Relaxed surfaces of TiSi2N4 (R-3)

Miller indices refer to the conventional cell with roughly a = 13.6 Å, c = 9.0 Å. A slab's termination, or an adsorbate's site, needn't be the most stable one. Unless it was free, the lattice is the bulk crystal's, which may come from another functional.

A (11-20) slab (48 N, 24 Si and 12 Ti atoms), relaxed in r2SCAN:
84
Lattice="8.371 0 0 3.3321 8.5192 0 0 0 27.0052" pbc="T T F"
N 8.461 4.162 7.739
N 6.74 8.393 7.651
N 7.055 1.137 7.771
N 9.532 6.904 7.88
Si 10.714 8.035 7.949
N 4.654 2.716 8.037
Ti 8.45 2.392 8.235
N 6.131 5.715 8.259
N 3.94 7.648 8.259
N 2.726 4.616 8.526
Si 9.567 5.306 8.469
Si 2.03 0.098 8.587
N 1.802 1.837 8.671
Ti 4.373 5.735 8.699
Si 5.786 1.806 8.823
Si 3.21 2.983 8.794
Ti 7.693 7.514 8.786
Si 7.191 4.607 8.877
N 6.954 3.012 9.634
N 8.339 5.57 9.821
N 5.429 0.477 9.926
N 5.922 8.074 10.178
N 3.579 2.857 10.497
N 4.572 5.555 10.613
Ti 3.192 1.19 11.222
Si 5.405 6.878 11.33
Si 4.169 4.116 11.471
Si 5.933 0.143 11.577
Ti 7.127 2.931 11.628
Si 8.319 5.774 11.559
N 9.549 6.958 11.948
N 7.348 1.07 12.086
N 8.509 4.139 12.124
N 6.805 6.337 12.193
N 4.554 0.722 12.444
N 1.698 1.786 12.352
N 5.529 3.575 12.416
N 4.239 7.532 12.437
N 2.847 4.498 12.498
Si 0.502 0.64 12.852
Si 1.541 3.446 12.868
Ti 2.742 6.346 12.898
Si 4.311 0.813 14.137
Ti 6.441 6.433 14.107
Si 5.35 3.62 14.153
N 6.336 8.281 14.507
N 0.322 0.684 14.589
N 9.669 3.538 14.561
N 4.945 5.247 14.568
N 4.153 2.474 14.654
N 10.749 6.441 14.812
N 5.714 0.121 14.881
N 6.875 3.19 14.919
N 8.006 5.821 15.057
Ti 7.095 1.328 15.378
Si 8.289 4.116 15.428
Si 9.236 7.005 15.446
Si 1.682 0.144 15.534
Si 3.779 5.901 15.675
Ti 2.659 3.07 15.783
N 4.612 7.224 16.392
N 2.272 1.402 16.508
N 3.262 4.705 16.827
N 8.794 3.783 17.079
N 9.216 7.209 17.184
N 7.269 1.247 17.372
Si 10.364 8.172 18.128
Si 2.641 1.277 18.211
Si 8.437 2.454 18.182
Ti 9.862 5.265 18.219
N 4.05 2.422 18.335
Ti 4.811 7.044 18.306
Si 3.821 4.161 18.419
Si 7.987 7.472 18.537
N 6.457 8.163 18.479
N 5.244 5.13 18.747
N 3.053 7.064 18.746
Ti 5.773 1.867 18.77
N 1.197 1.543 18.969
Si 6.841 4.744 19.056
N 8.023 5.875 19.126
N 7.167 3.122 19.234
N 5.761 0.098 19.266
N 2.443 4.386 19.355

A (4-3-11) slab (96 N, 48 Si and 24 Ti atoms), relaxed in r2SCAN:
168
Lattice="9.8978 0 0 3.5743 15.9132 0 0 0 26.8105" pbc="T T F"
N 3.497 14.866 7.571
N 7.614 3.53 7.764
N 1.499 2.912 7.956
N 6.083 8.757 7.985
N 8.723 8.846 7.993
Ti 11.865 13.794 7.953
N 10.091 14.359 8.038
Ti 6.015 15.505 8.002
Si 7.412 7.791 8.081
N 7.003 14.011 8.2
Ti 7.556 10.483 8.298
Si 7.679 2.069 8.504
Si 2.755 3.827 8.517
N 5.027 11.999 8.552
N 12 11.977 8.575
N 4.338 3.464 8.707
Si 8.131 4.735 8.73
N 8.93 11.871 8.706
Si 8.674 13.626 8.695
N 7.572 6.308 8.814
N 6.291 1.257 8.912
N 3.481 0.755 9.057
N 9.079 1.312 9.067
Si 13.263 15.606 9.088
Si 4.753 1.935 9.273
N 11.08 7.429 9.305
Si 9.823 8.514 9.321
Si 3.608 11.448 9.281
Si 10.517 11.522 9.444
Ti 10.434 2.71 9.472
Si 5.439 9.104 9.554
N 3.836 9.763 9.618
Ti 5.572 13.264 9.648
N 4.976 15.32 9.707
N 9.295 4.251 9.826
N 2.411 4.825 9.818
N 10.67 9.896 9.786
N 6.757 10.247 9.897
N 12.086 14.609 9.928
Ti 10.259 15.519 9.941
N 8.798 14.403 10.245
Si 1.706 6.274 10.384
Si 2.54 0.496 10.516
Ti 2.34 8.987 10.553
N 5.622 7.823 10.716
N 8.735 8.19 10.656
N 1.644 1.883 10.931
N 4.742 2.292 10.95
Ti 7.357 6.98 10.911
N 3.677 12.364 10.92
Ti 3.806 4.005 11.039
N 10.72 12.363 10.953
N 6.813 12.776 11.045
N 2.894 7.213 11.189
Si 12.115 13.355 11.153
Si 6.94 11.115 11.365
Si 9.304 4.689 11.496
Si 7.806 14.08 11.596
N 7.74 5.33 11.744
N 10.495 5.88 11.667
Si 4.464 7.011 11.739
N 4.973 5.33 11.826
N 6.845 15.525 11.814
N 6.705 0.377 11.867
Si 5.692 1.757 12.243
Si 8.884 8.92 12.206
N 2.676 10.082 12.225
N 5.557 10.541 12.185
N 8.385 10.582 12.153
Si 3.976 11.189 12.261
N 9.691 3.285 12.428
Si 1.398 2.616 12.478
Ti 9.747 11.913 12.538
N 2.66 3.782 12.617
Si 6.397 4.785 12.687
N 11.969 14.058 12.725
N 6.65 3.096 12.761
N 10.404 8.693 12.941
N 8.748 13.455 12.93
N 7.665 7.941 13.016
N 4.597 7.861 13.238
Ti 6.019 9.035 13.233
Si 11.095 15.514 13.199
Ti 10.81 6.822 13.255
Ti 3.191 0.354 13.577
N 4.614 1.528 13.573
Ti 8.298 2.567 13.556
Si 11.587 9.788 13.611
N 1.545 1.448 13.794
N 8.705 0.696 13.87
N 4.037 11.847 13.88
N 2.56 6.293 14.05
Si 2.814 4.604 14.123
N 10.714 11.244 14.086
N 6.551 5.607 14.193
Si 7.812 6.772 14.332
Ti 3.038 13.389 14.273
N 9.417 6.104 14.382
Si 8.809 14.113 14.549
Si 0.327 0.469 14.604
Si 3.518 7.632 14.568
N 7.228 14.761 14.626
N 10.109 15.22 14.586
N 4.4 14.72 14.658
N 2.506 9.012 14.943
N 4.237 4.059 14.985
N 5.94 9.778 14.997
Si 4.747 2.378 15.071
N 8.613 3.509 15.144
N 1.471 4.059 15.066
Si 4.978 11.222 15.214
Si 9.805 4.7 15.314
Si 5.845 14.187 15.446
N 6.316 2.176 15.621
Si 10.568 11.947 15.657
Ti 5.404 5.384 15.772
N 5.971 12.526 15.765
Ti 1.854 2.409 15.9
N 4.468 7.097 15.861
N 7.566 7.506 15.879
N 9.108 12.938 15.891
N 11.962 12.939 15.858
N 3.588 1.565 16.095
N 0.476 1.199 16.155
Ti 6.87 0.401 16.257
Si 6.67 8.893 16.295
Si 7.505 3.115 16.426
N 3.987 10.899 16.565
Ti 2.525 9.783 16.869
N 10.596 10.693 16.882
N 6.027 15.055 16.914
N 6.8 4.564 16.992
N 9.813 5.137 16.984
N 12.013 15.406 17.024
N 7.809 9.982 17.103
Ti 7.213 12.038 17.163
N 8.949 15.539 17.193
Si 3.772 0.284 17.256
Ti 8.674 6.679 17.338
Si 12.166 13.78 17.367
Si 9.286 0.875 17.489
N 8.028 1.96 17.506
Si 4.458 7.453 17.537
Si 9.177 13.854 17.53
N 10.029 8.077 17.743
Si 9.42 9.696 17.722
N 5.729 8.634 17.753
N 2.919 8.132 17.898
N 1.638 3.081 17.996
Si 1.08 4.653 18.08
N 4.872 5.925 18.104
Si 4.111 11.676 18.115
N 3.855 13.431 18.104
N 10.682 13.325 18.235
Si 6.456 5.562 18.293
Si 11.429 7.32 18.306
N 7.758 13.304 18.259
Ti 5.229 14.819 18.513
N 5.782 11.291 18.61
Si 1.798 1.598 18.729
N 0.487 0.543 18.817
N 3.128 0.632 18.825
Ti 6.769 9.797 18.809
N 2.694 10.943 18.772
N 7.712 6.477 18.854
Ti 10.818 11.508 18.857
N 1.597 5.858 19.047
N 9.288 10.436 19.239

A (0001) slab (96 N, 48 Si and 24 Ti atoms), relaxed in r2SCAN:
168
Lattice="13.5029 0 0 6.7514 11.6938 0 0 0 25.6852" pbc="T T F"
N 11.321 4.155 7.327
N 17.746 7.727 7.327
N 11.441 11.505 7.327
N 13.744 2.706 7.361
N 8.974 10.132 7.361
N 17.79 10.55 7.361
N 8.982 2.46 7.642
N 4.391 2.685 7.642
Ti 12.809 5.819 7.619
N 6.881 6.549 7.642
Ti 15.562 8.184 7.619
Ti 12.137 9.385 7.619
Si 12.165 2.742 7.745
N 14.807 6.497 7.659
N 11.726 7.315 7.659
Si 18.548 9.165 7.745
N 13.975 9.575 7.659
Si 9.795 11.481 7.745
Si 5.276 1.344 7.798
Si 9.701 3.897 7.798
Si 5.278 6.453 7.798
Ti 14.769 2.447 8.84
Ti 8.238 9.374 8.84
Ti 17.502 11.566 8.84
N 2.376 0.82 8.929
N 6.551 1.396 8.884
Si 8.265 1.633 8.915
N 11.605 1.647 8.929
Si 4.033 3.719 8.915
N 9.018 4.975 8.884
N 4.685 5.322 8.884
Si 7.956 6.342 8.915
N 6.274 9.226 8.929
N 8.844 0.003 8.954
N 2.332 4.033 8.954
N 9.079 7.658 8.954
Si 15.046 5.534 9.127
Si 10.772 7.591 9.127
Si 14.691 10.263 9.127
N 13.313 5.29 9.331
N 15.768 8.885 9.331
N 11.427 9.213 9.331
Si 2.728 0.135 10.495
Si 12.022 2.295 10.495
N 8.539 2.409 10.521
N 13.734 2.468 10.544
N 4.568 3.094 10.521
N 7.147 6.19 10.521
N 15.619 6.399 10.505
N 11.235 6.661 10.505
Si 5.505 9.264 10.495
N 8.773 10.259 10.544
N 13.654 10.327 10.505
N 18.001 10.66 10.544
N 4.464 0.01 10.579
Ti 5.672 1.512 10.603
N 11.262 3.861 10.579
Ti 9.357 4.156 10.603
Ti 5.225 6.026 10.603
N 4.528 7.823 10.579
Si 12.249 5.277 10.683
Si 16.311 7.97 10.683
Si 11.948 10.141 10.683
N 2.212 1.035 11.864
N 11.501 1.398 11.864
N 6.542 9.261 11.864
N 9.078 0.041 12.033
Si 14.712 2.437 11.961
N 2.248 3.811 12.033
N 8.928 7.841 12.033
Si 8.258 9.428 11.961
Si 17.539 11.523 11.961
Si 8.334 1.601 12.053
Si 3.971 3.676 12.053
Si 7.949 6.417 12.053
N 13.135 5.411 12.181
Ti 15.054 5.575 12.152
Ti 10.804 7.563 12.152
N 15.752 8.669 12.181
N 11.622 9.307 12.181
Ti 14.651 10.25 12.152
N 6.633 1.342 12.277
N 9.024 5.073 12.277
N 4.597 5.278 12.277
N 8.906 2.517 13.408
N 4.479 2.722 13.408
N 6.87 6.454 13.408
Ti 2.699 0.233 13.533
Ti 11.952 2.221 13.533
N 13.871 2.385 13.504
Ti 5.604 9.24 13.533
N 8.633 10.182 13.504
N 18.005 10.82 13.504
Si 5.554 1.379 13.632
Si 9.532 4.12 13.632
Si 5.169 6.195 13.632
N 11.255 3.985 13.652
Si 12.293 5.358 13.724
N 17.927 7.755 13.652
Si 16.219 7.967 13.724
Si 11.997 10.062 13.724
N 11.326 11.648 13.652
N 15.505 6.398 13.821
N 11.291 6.761 13.821
N 13.712 10.229 13.821
Si 14.757 2.519 15.002
Si 8.306 9.349 15.002
Si 17.446 11.52 15.002
Ti 8.278 1.77 15.083
Ti 4.145 3.64 15.083
N 15.743 3.935 15.106
N 13.271 5.328 15.141
Ti 7.831 6.284 15.083
N 9.039 7.786 15.106
N 15.756 8.829 15.141
N 11.481 9.23 15.141
N 15.726 11.667 15.106
N 2.268 1.135 15.181
N 11.387 1.396 15.181
N 6.356 1.605 15.164
N 8.935 4.701 15.164
N 4.964 5.387 15.164
Si 14.984 5.501 15.19
Si 10.775 7.661 15.19
N 6.6 9.163 15.181
Si 14.75 10.226 15.19
N 13.692 2.506 16.354
N 8.827 10.277 16.354
N 17.989 10.605 16.354
Si 2.731 0.205 16.559
Si 11.96 2.262 16.559
Si 5.564 9.226 16.559
N 4.424 0.138 16.731
N 11.171 3.763 16.731
N 4.659 7.793 16.731
Si 5.547 1.454 16.77
N 8.818 2.473 16.801
N 4.484 2.82 16.801
Si 9.47 4.076 16.77
Ti 12.237 5.349 16.845
N 15.401 6.148 16.756
Si 5.237 6.163 16.77
N 6.952 6.4 16.801
N 11.127 6.976 16.756
Ti 16.255 7.923 16.845
Ti 12.016 10.116 16.845
N 13.981 10.263 16.756
Si 8.225 1.343 17.887
Si 3.802 3.899 17.887
Si 14.84 5.054 17.94
Si 8.227 6.452 17.887
Si 10.46 8.009 17.94
Si 15.209 10.325 17.94
N 1.777 0.48 18.027
N 6.622 1.247 18.044
N 12.198 1.298 18.027
N 9.112 5.111 18.044
N 4.52 5.336 18.044
N 6.279 9.915 18.027
Ti 14.196 1.977 18.066
Ti 8.117 10.105 18.066
Ti 18.195 11.306 18.066
N 13.262 5.09 18.325
N 15.967 8.94 18.325
N 11.28 9.358 18.325
N 9.259 0.069 18.358
N 2.182 3.64 18.358
N 8.813 7.984 18.358

A (02-21) slab (72 N, 36 Si and 18 Ti atoms), relaxed in r2SCAN:
126
Lattice="9.8978 0 0 -0.6873 9.8739 0 0 0 29.325" pbc="T T F"
N 0.097 6.086 7.627
N 7.159 5.49 7.734
N 0.475 9.11 7.795
Ti 2.95 3.719 7.936
N 4.221 5.44 8.009
Ti 6.073 0.089 8.211
N 1.328 2.241 8.247
N 4.21 2.515 8.166
Si 8.696 5.211 8.158
Si 1.641 0.618 8.506
N 3.973 8.674 8.485
N 6.782 8.991 8.471
Si 5.843 5.262 8.687
Si 4.004 6.966 8.698
Ti 0.304 7.507 8.684
N 9.037 3.916 9.27
Si 0.718 3.23 9.522
N 1.994 4.379 9.474
N 2.36 7.129 9.564
Si 4.973 2.52 9.678
N 6.013 3.891 9.729
N 5.95 1.096 9.833
N 5.613 6.774 9.772
Si 7.058 7.995 9.813
N 2.614 0.283 9.906
Si 2.95 8.798 9.908
N 8.642 7.257 10.084
Si 2.138 5.679 10.545
Ti 7.657 3.637 10.588
N 3.919 2.693 11.03
N 0.756 2.433 11.08
N 6.793 8.991 11.243
Si 6.762 0.705 11.294
Ti 2.468 1.548 11.364
N 3.76 8.535 11.409
N 0.743 5.673 11.549
Si 9.036 6.332 11.522
N 7.928 1.965 11.576
N 3.561 5.5 11.556
Ti 4.816 6.958 11.613
N 7.821 5.127 11.799
Si 4.014 3.948 12.202
Si 9.492 1.999 12.292
N 5.665 0.807 12.635
N 2.873 0.419 12.85
Ti 7.983 8.859 12.773
Si 3.719 9.532 12.824
N 0.043 0.446 12.946
N 5.573 3.926 12.935
N 8.998 7.28 12.986
Ti 1.104 4.534 13.117
Si 6.759 5.171 13.17
N 5.91 6.683 13.178
N 2.762 3.512 13.34
N 9.623 3.274 13.474
Ti 5.89 2.25 13.841
Si 1.503 0.215 13.874
N 4.043 8.503 14.192
N 6.871 9.024 14.301
Si -0.047 7.144 14.481
Si 5.632 7.825 14.461
N 0.951 5.706 14.637
N 0.97 8.535 14.587
N 7.553 1.98 14.738
N 7.572 4.809 14.688
Si 8.57 3.371 14.844
Si 2.891 2.69 14.864
N 1.652 1.491 15.024
N 4.48 2.012 15.133
Si 7.708 0.426 15.451
Ti 2.633 8.265 15.484
N 8.798 7.241 15.851
N 5.761 7.003 15.985
N 2.613 3.833 16.147
Si 1.764 5.345 16.155
Ti 7.419 5.981 16.208
N 9.423 3.235 16.339
N 9.168 0.196 16.379
N 2.95 6.589 16.39
N 6.338 0.222 16.476
Si 4.805 0.983 16.501
Ti 0.54 1.656 16.552
N 2.858 9.708 16.69
Si 8.929 8.516 17.033
Si 4.509 6.567 17.123
N 0.703 5.388 17.526
Ti 3.707 3.557 17.712
N 0.596 8.55 17.749
Si 9.385 4.183 17.803
N 7.78 4.842 17.776
N 4.963 5.015 17.769
N 4.763 1.98 17.916
Ti 6.055 8.967 17.961
Si 1.761 9.811 18.031
N 1.73 1.524 18.082
N 7.768 8.082 18.245
N 4.604 7.823 18.295
Ti 0.866 6.878 18.737
Si 6.385 4.836 18.78
N -0.119 3.258 19.241
N 6.597 0.358 19.419
Si 5.573 1.717 19.417
Si 1.465 2.52 19.512
N 2.573 9.419 19.492
N 2.91 3.741 19.553
N 2.51 6.624 19.596
Si 3.551 7.995 19.647
N 6.163 3.386 19.761
Si 7.805 7.285 19.803
N 6.53 6.136 19.851
N 9.384 6.599 20.055
Ti 8.219 3.008 20.641
Si 4.519 3.55 20.627
Si 2.68 5.253 20.638
Si 7.569 0.024 20.819
N 4.55 1.841 20.84
N 1.741 1.524 20.854
Ti 3.137 0.552 21.114
N 7.195 8.274 21.078
Si -0.173 5.304 21.167
N 4.313 8 21.159
N 4.303 5.075 21.316
Ti 5.573 6.796 21.389
N 8.049 1.405 21.53
N 1.364 5.025 21.591
N 8.426 4.429 21.698
